Relaxed structures: CuAu(101) on TaN(10−11) (ε-TaN structure)

The metal film is strained to fit the substrate, and the learned potential PET-MAD placed it. DFT then relaxed the substrate's upper half and the film's two nearest planes, with the rest of the film rigid.

The strained film alone (24 Au and 24 Cu atoms), relaxed in r2SCAN+rVV10:
48
Lattice="-3.6825 -4.6691 0 10.4745 -9.3381 0 0 0 28.3585" pbc="T T F"
Cu 6.603 -11.126 16.325
Au 3.907 -10.652 16.266
Cu 8.438 -8.795 16.324
Au 5.747 -8.317 16.27
Cu 3.11 -8.026 16.327
Au 0.395 -7.526 16.276
Cu 4.966 -5.683 16.329
Au 2.269 -5.226 16.262
Cu -0.353 -4.863 16.331
Au -3.079 -4.416 16.272
Cu 1.442 -2.598 16.328
Au -1.244 -2.088 16.27
Cu 7.953 -12.325 18.407
Au 5.276 -11.952 18.422
Cu 9.804 -9.987 18.39
Au 7.121 -9.621 18.423
Cu 4.463 -9.224 18.397
Au 1.781 -8.837 18.424
Cu 6.307 -6.887 18.399
Au 3.631 -6.51 18.421
Cu 0.978 -6.106 18.398
Au -1.696 -5.731 18.413
Cu 2.805 -3.783 18.395
Au 0.127 -3.384 18.436
Au 6.693 -13.234 20.539
Au 8.534 -10.9 20.539
Cu 5.867 -10.51 20.539
Au 3.201 -10.121 20.539
Cu 7.709 -8.176 20.539
Au 5.042 -7.787 20.539
Cu 2.376 -7.398 20.539
Au -0.29 -7.009 20.539
Cu 4.217 -5.063 20.539
Au 1.551 -4.674 20.539
Cu -1.115 -4.285 20.539
Cu 0.726 -1.951 20.539
Cu 7.241 -11.735 22.755
Au 4.575 -11.346 22.755
Cu 9.082 -9.401 22.755
Au 6.416 -9.011 22.755
Cu 3.75 -8.622 22.755
Au 1.083 -8.233 22.755
Cu 5.591 -6.288 22.755
Au 2.925 -5.899 22.755
Cu 0.258 -5.51 22.755
Au -2.408 -5.121 22.755
Cu 2.099 -3.175 22.755
Au -0.567 -2.786 22.755

The substrate's slab alone (36 N and 36 Ta atoms), relaxed in r2SCAN+rVV10:
72
Lattice="-3.6825 -4.6691 0 10.4745 -9.3381 0 0 0 28.3585" pbc="T T F"
N 6.647 -12.288 5.5
N 4.383 -7.619 5.5
N 2.119 -2.95 5.5
Ta 4.762 -12.15 6.058
Ta 2.498 -7.481 6.058
Ta 0.234 -2.812 6.058
N 6.807 -8.893 6.328
N -1.403 -4.224 6.328
N 4.543 -4.224 6.328
Ta 7.552 -10.759 6.386
Ta -0.659 -6.09 6.386
Ta 5.288 -6.09 6.386
Ta 4.743 -9.269 6.712
Ta -3.467 -4.6 6.712
Ta 2.479 -4.6 6.712
N 3.429 -10.986 7.314
N 1.165 -6.317 7.314
N -1.099 -1.648 7.314
N 3.079 -8.29 7.854
N 9.025 -8.29 7.854
N 0.815 -3.621 7.854
Ta 0.981 -8.174 8.383
Ta 6.928 -8.174 8.383
Ta -1.283 -3.505 8.383
Ta 6.222 -11.386 8.793
N 5.325 -9.565 8.791
Ta 3.958 -6.717 8.793
N -2.885 -4.896 8.791
N 3.061 -4.896 8.791
Ta 1.694 -2.048 8.793
Ta 3.25 -9.962 9.193
Ta 9.197 -9.961 9.193
Ta 0.986 -5.292 9.193
N 7.997 -11.672 9.752
N -0.213 -7.003 9.752
N 5.734 -7.003 9.752
N 1.648 -8.984 10.275
N 7.594 -8.984 10.275
N -0.616 -4.315 10.275
Ta 5.509 -8.867 10.835
Ta -2.701 -4.198 10.835
Ta 3.245 -4.198 10.835
Ta 4.787 -12.083 11.234
N 3.912 -10.251 11.237
Ta 2.523 -7.414 11.234
N 1.648 -5.582 11.237
Ta 0.259 -2.745 11.234
N -0.616 -0.912 11.237
Ta 7.775 -10.647 11.644
Ta -0.436 -5.978 11.644
Ta 5.511 -5.978 11.644
N 6.568 -12.366 12.174
N 4.303 -7.697 12.174
N 2.039 -3.028 12.174
N 6.203 -9.643 12.714
N -2.007 -4.974 12.714
N 3.939 -4.974 12.714
Ta 4.042 -9.612 13.316
Ta 9.988 -9.612 13.316
Ta 1.778 -4.943 13.316
Ta 1.207 -8.07 13.642
Ta 7.154 -8.07 13.642
Ta -1.057 -3.401 13.642
N 8.414 -10.998 13.7
N 0.204 -6.329 13.7
N 6.15 -6.329 13.7
Ta 6.292 -11.41 13.97
Ta 4.028 -6.741 13.97
Ta 1.764 -2.072 13.97
N 2.969 -8.306 14.527
N 8.915 -8.306 14.527
N 0.705 -3.637 14.527

The strained film alone (24 Au and 24 Cu atoms), relaxed in r2SCAN+rVV10:
48
Lattice="-3.6825 -4.6691 0 10.4745 -9.3381 0 0 0 28.3585" pbc="T T F"
Cu 7.488 -12.447 16.841
Au 4.785 -11.962 16.787
Cu 9.329 -10.112 16.841
Au 6.627 -9.628 16.787
Cu 3.997 -9.334 16.841
Au 1.294 -8.85 16.787
Cu 5.838 -6.999 16.841
Au 3.135 -6.515 16.787
Cu 0.505 -6.221 16.841
Au -2.198 -5.737 16.787
Cu 2.346 -3.887 16.841
Au -0.356 -3.402 16.787
Au 6.158 -13.267 18.936
Au 7.999 -10.932 18.936
Cu 5.343 -10.533 18.914
Au 2.667 -10.154 18.936
Cu 7.185 -8.198 18.914
Au 4.508 -7.82 18.936
Cu 1.852 -7.42 18.914
Au -0.825 -7.041 18.936
Cu 3.693 -5.086 18.914
Au 1.016 -4.707 18.937
Cu -1.639 -4.308 18.914
Cu 0.202 -1.973 18.914
Cu 6.765 -11.834 21.054
Au 4.099 -11.444 21.054
Cu 8.607 -9.499 21.054
Au 5.94 -9.11 21.054
Cu 3.274 -8.721 21.054
Au 0.608 -8.332 21.054
Cu 5.115 -6.386 21.054
Au 2.449 -5.997 21.054
Cu -0.217 -5.608 21.054
Au -2.884 -5.219 21.054
Cu 1.624 -3.274 21.054
Au -1.043 -2.885 21.054
Au 5.473 -12.669 23.27
Au 7.314 -10.335 23.27
Cu 4.648 -9.946 23.27
Au 1.981 -9.556 23.27
Cu 6.489 -7.611 23.27
Au 3.823 -7.222 23.27
Cu 1.156 -6.833 23.27
Au -1.51 -6.444 23.27
Cu 2.997 -4.498 23.27
Au 0.331 -4.109 23.27
Cu -2.335 -3.72 23.27
Cu -0.494 -1.386 23.27
